Relaxed surfaces of CrTaMo2O10 (P21/m)

Miller indices refer to the conventional cell with roughly a = 6.5 Å, b = 7.1 Å, c = 7.6 Å, beta = 91.3°. A slab's termination, or an adsorbate's site, needn't be the most stable one. Unless it was free, the lattice is the bulk crystal's, which may come from another functional.

A (001) slab with OH added as an adsorbate (4 Cr, 1 H, 8 Mo, 41 O and 4 Ta atoms, net moment 1 μB), relaxed in r2SCAN+U with the first 16 atoms held:
58
Lattice="6.468 0 0 0 14.2139 0 0 0 21.3881" pbc="T T F"
O 3.131 1.78 6.162
O 3.13 8.885 6.163
O 5.124 3.754 6.539
O 5.124 6.912 6.541
O 5.124 10.861 6.541
O 5.124 14.018 6.541
O 0.443 1.779 6.688
Cr 4.99 1.779 6.747
O 0.443 8.886 6.69
Cr 4.99 8.886 6.747
O 0.919 5.334 6.797
O 0.919 12.439 6.798
Mo 5.561 5.332 7.281
Mo 5.561 12.439 7.282
Mo 1.989 1.779 7.514
Mo 1.989 8.885 7.515
O 3.682 5.331 8.076
O 3.666 12.44 8.082
O 1.89 0.237 8.425
O 4.219 1.803 8.445
O 1.897 3.327 8.407
O 1.894 7.336 8.407
O 4.214 8.87 8.442
O 1.891 10.431 8.422
Ta 1.915 5.333 8.515
Ta 1.906 12.438 8.547
O 6.215 5.329 8.953
O 6.196 12.439 8.96
O 0.087 1.829 9.908
O 0.079 8.862 9.899
Ta 4.382 1.791 10.359
O 2.076 5.336 10.439
Ta 4.383 8.882 10.36
O 4.359 10.877 10.429
O 4.365 14.011 10.407
O 4.426 3.797 10.505
O 4.428 6.867 10.489
O 2.038 12.439 10.481
O 2.618 1.824 10.798
O 2.618 8.834 10.786
Mo 4.329 12.45 11.291
Mo 4.308 5.339 11.405
Mo 0.741 1.787 11.572
Mo 0.739 8.892 11.566
O 5.906 12.457 12.018
O 5.396 1.726 12.075
Cr 1.292 5.352 12.138
O 5.389 8.924 12.071
O 1.22 10.482 12.234
O 1.231 0.186 12.264
O 1.149 3.361 12.324
O 5.839 5.342 12.259
O 1.159 7.316 12.333
Cr 1.346 12.475 12.309
O 3.143 5.343 12.739
O 3.261 12.471 12.708
O 1.033 12.387 14.052
H 1.874 12.444 14.532

A (001) slab with O added as an adsorbate (4 Cr, 8 Mo, 41 O and 4 Ta atoms, net moment 2 μB), relaxed in r2SCAN+U with the first 16 atoms held:
57
Lattice="6.468 0 0 0 14.2139 0 0 0 21.3881" pbc="T T F"
O 3.131 1.78 6.162
O 3.13 8.885 6.163
O 5.124 3.754 6.539
O 5.124 6.912 6.541
O 5.124 10.861 6.541
O 5.124 14.018 6.541
O 0.443 1.779 6.688
Cr 4.99 1.779 6.747
O 0.443 8.886 6.69
Cr 4.99 8.886 6.747
O 0.919 5.334 6.797
O 0.919 12.439 6.798
Mo 5.561 5.332 7.281
Mo 5.561 12.439 7.282
Mo 1.989 1.779 7.514
Mo 1.989 8.885 7.515
O 3.679 5.332 8.077
O 3.668 12.439 8.083
O 1.89 0.241 8.425
O 4.209 1.81 8.444
O 1.889 3.327 8.412
O 1.89 7.338 8.413
O 4.209 8.856 8.445
O 1.89 10.424 8.427
Ta 1.912 5.332 8.515
Ta 1.911 12.439 8.564
O 6.21 5.331 8.954
O 6.203 12.439 8.962
O 0.067 1.824 9.905
O 0.068 8.84 9.905
Ta 4.359 1.79 10.359
O 2.066 5.332 10.444
Ta 4.36 8.875 10.359
O 4.365 10.864 10.395
O 4.365 14.015 10.394
O 4.401 3.797 10.506
O 4.401 6.868 10.505
O 2.098 12.439 10.476
O 2.598 1.808 10.81
O 2.598 8.857 10.811
Mo 4.266 12.44 11.246
Mo 4.276 5.333 11.414
Mo 0.716 1.772 11.567
Mo 0.716 8.892 11.567
O 5.895 12.44 11.968
O 5.37 1.728 12.072
Cr 1.263 5.332 12.135
O 5.371 8.936 12.072
O 1.17 0.155 12.245
O 1.169 10.511 12.245
O 1.123 3.351 12.317
O 5.81 5.333 12.265
O 1.123 7.314 12.317
Cr 1.236 12.44 12.425
O 3.111 5.332 12.748
O 3.241 12.439 12.671
O 1.121 12.439 13.965

A (001) slab with O2H added as an adsorbate (4 Cr, 1 H, 8 Mo, 42 O and 4 Ta atoms, net moment 1 μB), relaxed in r2SCAN+U with the first 16 atoms held:
59
Lattice="6.468 0 0 0 14.2139 0 0 0 21.3881" pbc="T T F"
O 3.131 1.78 6.162
O 3.13 8.885 6.163
O 5.124 3.754 6.539
O 5.124 6.912 6.541
O 5.124 10.861 6.541
O 5.124 14.018 6.541
O 0.443 1.779 6.688
Cr 4.99 1.779 6.747
O 0.443 8.886 6.69
Cr 4.99 8.886 6.747
O 0.919 5.334 6.797
O 0.919 12.439 6.798
Mo 5.561 5.332 7.281
Mo 5.561 12.439 7.282
Mo 1.989 1.779 7.514
Mo 1.989 8.885 7.515
O 3.67 5.333 8.079
O 3.681 12.439 8.076
O 1.894 0.232 8.41
O 4.223 1.751 8.447
O 1.895 3.323 8.419
O 1.894 7.342 8.421
O 4.218 8.913 8.445
O 1.892 10.434 8.41
Ta 1.908 5.334 8.539
Ta 1.914 12.439 8.516
O 6.198 5.332 8.958
O 6.214 12.44 8.955
O 0.088 1.761 9.923
O 0.081 8.897 9.919
Ta 4.386 1.767 10.364
O 4.374 3.763 10.398
O 4.358 6.9 10.408
Ta 4.383 8.895 10.365
O 2.079 12.438 10.441
O 2.042 5.332 10.464
O 4.426 10.907 10.5
O 4.424 13.972 10.504
O 2.619 1.743 10.807
O 2.616 8.929 10.803
Mo 4.353 5.328 11.268
Mo 4.295 12.437 11.412
Mo 0.745 1.779 11.593
Mo 0.741 8.882 11.59
O 5.939 5.334 11.983
O 5.387 1.824 12.083
O 5.381 8.846 12.081
Cr 1.279 12.433 12.136
O 1.149 0.199 12.345
O 1.229 3.342 12.342
Cr 1.381 5.315 12.265
O 1.221 7.323 12.326
O 1.148 10.465 12.348
O 5.823 12.439 12.277
O 3.286 5.312 12.684
O 3.129 12.435 12.747
O 0.995 5.41 14.129
O 1.679 4.531 14.898
H 1.401 4.79 15.792

A (001) slab with O2H added as an adsorbate (4 Cr, 1 H, 8 Mo, 42 O and 4 Ta atoms, net moment 1 μB), relaxed in r2SCAN+U with the first 16 atoms held:
59
Lattice="6.468 0 0 0 14.2139 0 0 0 21.3881" pbc="T T F"
O 3.131 1.78 6.162
O 3.13 8.885 6.163
O 5.124 3.754 6.539
O 5.124 6.912 6.541
O 5.124 10.861 6.541
O 5.124 14.018 6.541
O 0.443 1.779 6.688
Cr 4.99 1.779 6.747
O 0.443 8.886 6.69
Cr 4.99 8.886 6.747
O 0.919 5.334 6.797
O 0.919 12.439 6.798
Mo 5.561 5.332 7.281
Mo 5.561 12.439 7.282
Mo 1.989 1.779 7.514
Mo 1.989 8.885 7.515
O 3.658 5.328 8.098
O 3.687 12.437 8.076
O 1.903 0.226 8.393
O 4.203 1.782 8.434
O 1.877 3.326 8.427
O 1.883 7.34 8.428
O 4.213 8.901 8.437
O 1.903 10.436 8.399
Ta 1.917 12.439 8.513
Ta 1.896 5.329 8.565
O 6.195 5.33 8.963
O 6.22 12.436 8.953
O 0.061 1.703 9.857
O 0.073 8.97 9.872
Ta 4.383 1.766 10.349
Ta 4.389 8.908 10.348
O 4.356 6.904 10.412
O 2.08 12.442 10.435
O 4.362 3.773 10.474
O 2.034 5.334 10.516
O 4.436 10.909 10.492
O 4.435 13.968 10.472
O 2.617 1.688 10.746
O 2.618 8.965 10.761
Mo 4.316 5.356 11.314
Mo 4.318 12.448 11.397
Mo 0.737 1.753 11.518
Mo 0.752 8.924 11.531
O 5.395 1.793 12.053
O 1.211 3.365 12.081
O 5.888 5.397 12.089
O 5.403 8.839 12.056
Cr 1.303 12.461 12.136
O 1.239 7.335 12.201
O 1.175 0.199 12.327
Cr 1.342 5.371 12.319
O 1.16 10.478 12.324
O 5.849 12.451 12.251
O 3.251 5.408 12.725
O 3.156 12.45 12.734
O 1.061 4.593 14.043
H 6.41 6.1 14.236
O 0.91 5.958 14.289

A (001) slab with O2H added as an adsorbate (4 Cr, 1 H, 8 Mo, 42 O and 4 Ta atoms, net moment 1 μB), relaxed in r2SCAN+U with the first 16 atoms held:
59
Lattice="6.468 0 0 0 14.2139 0 0 0 21.3881" pbc="T T F"
O 3.131 1.78 6.162
O 3.13 8.885 6.163
O 5.124 3.754 6.539
O 5.124 6.912 6.541
O 5.124 10.861 6.541
O 5.124 14.018 6.541
O 0.443 1.779 6.688
Cr 4.99 1.779 6.747
O 0.443 8.886 6.69
Cr 4.99 8.886 6.747
O 0.919 5.334 6.797
O 0.919 12.439 6.798
Mo 5.561 5.332 7.281
Mo 5.561 12.439 7.282
Mo 1.989 1.779 7.514
Mo 1.989 8.885 7.515
O 3.675 5.334 8.075
O 3.679 12.436 8.077
O 1.888 0.229 8.41
O 4.216 1.757 8.445
O 1.896 3.321 8.418
O 1.897 7.347 8.422
O 1.898 10.428 8.419
Ta 1.914 5.33 8.536
O 4.232 8.903 8.458
Ta 1.912 12.442 8.517
O 6.203 5.33 8.958
O 6.21 12.43 8.956
O 0.077 1.774 9.924
O 0.091 8.908 9.936
Ta 4.374 1.767 10.365
O 4.366 3.759 10.432
O 2.071 5.342 10.444
O 4.382 6.9 10.431
Ta 4.386 8.876 10.371
O 2.065 12.444 10.444
O 4.389 10.881 10.505
O 4.406 13.966 10.47
O 2.607 1.738 10.806
O 2.608 8.873 10.84
Mo 4.319 5.324 11.303
Mo 4.294 12.439 11.386
Mo 0.73 1.772 11.598
Mo 0.752 8.91 11.601
O 5.898 5.331 12.037
O 5.371 1.779 12.081
O 5.398 8.856 12.092
Cr 1.291 12.472 12.146
Cr 1.346 5.298 12.237
O 5.837 12.444 12.218
O 1.147 10.481 12.338
O 1.159 0.199 12.364
O 1.195 3.324 12.352
O 1.191 7.345 12.472
O 3.249 5.321 12.709
O 3.148 12.452 12.735
H 0.877 7.115 13.925
O 0.93 5.311 14.288
O 0.729 6.519 14.761

A (001) slab with O2H added as an adsorbate (4 Cr, 1 H, 8 Mo, 42 O and 4 Ta atoms, net moment 1 μB), relaxed in r2SCAN+U with the first 16 atoms held:
59
Lattice="6.468 0 0 0 14.2139 0 0 0 21.3881" pbc="T T F"
O 3.131 1.78 6.162
O 3.13 8.885 6.163
O 5.124 3.754 6.539
O 5.124 6.912 6.541
O 5.124 10.861 6.541
O 5.124 14.018 6.541
O 0.443 1.779 6.688
Cr 4.99 1.779 6.747
O 0.443 8.886 6.69
Cr 4.99 8.886 6.747
O 0.919 5.334 6.797
O 0.919 12.439 6.798
Mo 5.561 5.332 7.281
Mo 5.561 12.439 7.282
Mo 1.989 1.779 7.514
Mo 1.989 8.885 7.515
O 3.674 5.333 8.077
O 3.678 12.438 8.074
O 1.888 0.23 8.41
O 4.215 1.75 8.445
O 1.895 3.322 8.419
O 1.901 7.348 8.423
O 1.9 10.429 8.421
Ta 1.913 5.33 8.54
O 4.237 8.915 8.457
Ta 1.913 12.44 8.516
O 6.2 5.333 8.959
O 6.211 12.431 8.955
O 0.08 1.773 9.925
O 0.093 8.911 9.93
Ta 4.376 1.765 10.364
O 4.373 3.755 10.41
O 4.375 6.909 10.401
Ta 4.387 8.885 10.369
O 2.07 12.445 10.445
O 2.062 5.34 10.45
O 4.39 10.89 10.517
O 4.412 13.964 10.484
O 2.609 1.741 10.807
O 2.61 8.883 10.844
Mo 4.34 5.329 11.266
Mo 4.282 12.442 11.407
Mo 0.733 1.779 11.598
Mo 0.758 8.909 11.595
O 5.924 5.348 11.983
O 5.373 1.793 12.081
O 5.398 8.845 12.084
Cr 1.274 12.474 12.139
Cr 1.368 5.305 12.265
O 1.131 10.484 12.335
O 5.82 12.448 12.251
O 1.15 0.201 12.358
O 1.207 3.331 12.353
O 1.198 7.35 12.47
O 3.285 5.326 12.683
O 3.127 12.454 12.748
H 0.846 7.109 13.94
O 0.966 5.295 14.197
O 0.727 6.473 14.744

A (001) slab with O2H added as an adsorbate (4 Cr, 1 H, 8 Mo, 42 O and 4 Ta atoms, net moment 1 μB), relaxed in r2SCAN+U with the first 16 atoms held:
59
Lattice="6.468 0 0 0 14.2139 0 0 0 21.3881" pbc="T T F"
O 3.131 1.78 6.162
O 3.13 8.885 6.163
O 5.124 3.754 6.539
O 5.124 6.912 6.541
O 5.124 10.861 6.541
O 5.124 14.018 6.541
O 0.443 1.779 6.688
Cr 4.99 1.779 6.747
O 0.443 8.886 6.69
Cr 4.99 8.886 6.747
O 0.919 5.334 6.797
O 0.919 12.439 6.798
Mo 5.561 5.332 7.281
Mo 5.561 12.439 7.282
Mo 1.989 1.779 7.514
Mo 1.989 8.885 7.515
O 3.675 5.334 8.077
O 3.679 12.437 8.077
O 1.888 0.23 8.411
O 4.217 1.751 8.445
O 1.896 3.321 8.418
O 1.899 7.347 8.422
O 1.896 10.43 8.419
Ta 1.913 5.33 8.541
O 4.234 8.915 8.456
Ta 1.913 12.44 8.516
O 6.201 5.333 8.958
O 6.212 12.432 8.955
O 0.083 1.774 9.928
O 0.094 8.908 9.934
Ta 4.378 1.768 10.365
O 4.374 3.756 10.411
O 2.064 5.338 10.45
O 4.379 6.909 10.401
Ta 4.39 8.885 10.368
O 2.07 12.444 10.445
O 4.4 10.891 10.514
O 4.413 13.966 10.484
O 2.613 1.743 10.809
O 2.612 8.889 10.834
Mo 4.344 5.33 11.268
Mo 4.292 12.442 11.404
Mo 0.734 1.78 11.601
Mo 0.757 8.907 11.6
O 5.93 5.346 11.982
O 5.376 1.793 12.083
O 5.401 8.848 12.088
Cr 1.284 12.472 12.142
O 5.83 12.447 12.246
Cr 1.37 5.305 12.265
O 1.143 10.481 12.339
O 1.157 0.201 12.357
O 1.209 3.333 12.354
O 1.216 7.353 12.468
O 3.289 5.336 12.683
O 3.135 12.452 12.744
H 1.065 7.119 13.989
O 1.022 5.295 14.202
O 0.977 6.478 14.789

A (001) slab (4 Cr, 8 Mo, 40 O and 4 Ta atoms), relaxed in r2SCAN+U with the first 16 atoms held:
56
Lattice="6.468 0 0 0 14.2139 0 0 0 21.3881" pbc="T T F"
O 3.131 1.78 6.162
O 3.13 8.885 6.163
O 5.124 3.754 6.539
O 5.124 6.912 6.541
O 5.124 10.861 6.541
O 5.124 14.018 6.541
O 0.443 1.779 6.688
Cr 4.99 1.779 6.747
O 0.443 8.886 6.69
Cr 4.99 8.886 6.747
O 0.919 5.334 6.797
O 0.919 12.439 6.798
Mo 5.561 5.332 7.281
Mo 5.561 12.439 7.282
Mo 1.989 1.779 7.514
Mo 1.989 8.885 7.515
O 3.677 5.331 8.07
O 3.677 12.44 8.07
O 1.892 0.235 8.415
O 1.891 3.324 8.415
O 1.893 7.341 8.417
O 1.893 10.43 8.416
O 4.217 1.781 8.45
Ta 1.913 5.332 8.515
O 4.218 8.885 8.451
Ta 1.913 12.439 8.516
O 6.208 5.33 8.954
O 6.209 12.439 8.955
O 0.077 1.781 9.933
O 0.077 8.885 9.933
Ta 4.372 1.78 10.373
O 2.07 5.332 10.438
Ta 4.374 8.885 10.374
O 2.067 12.44 10.438
O 4.393 3.788 10.475
O 4.393 6.876 10.474
O 4.393 10.895 10.474
O 4.396 13.985 10.473
O 2.608 1.778 10.818
O 2.609 8.886 10.818
Mo 4.297 5.333 11.377
Mo 4.298 12.44 11.374
Mo 0.724 1.779 11.606
Mo 0.726 8.886 11.606
O 5.367 1.779 12.091
Cr 1.295 5.333 12.141
O 5.367 8.885 12.091
Cr 1.296 12.441 12.142
O 5.842 5.333 12.202
O 5.843 12.439 12.201
O 1.161 0.2 12.348
O 1.161 3.358 12.347
O 1.162 7.307 12.348
O 1.162 10.464 12.348
O 3.154 5.333 12.727
O 3.156 12.441 12.726
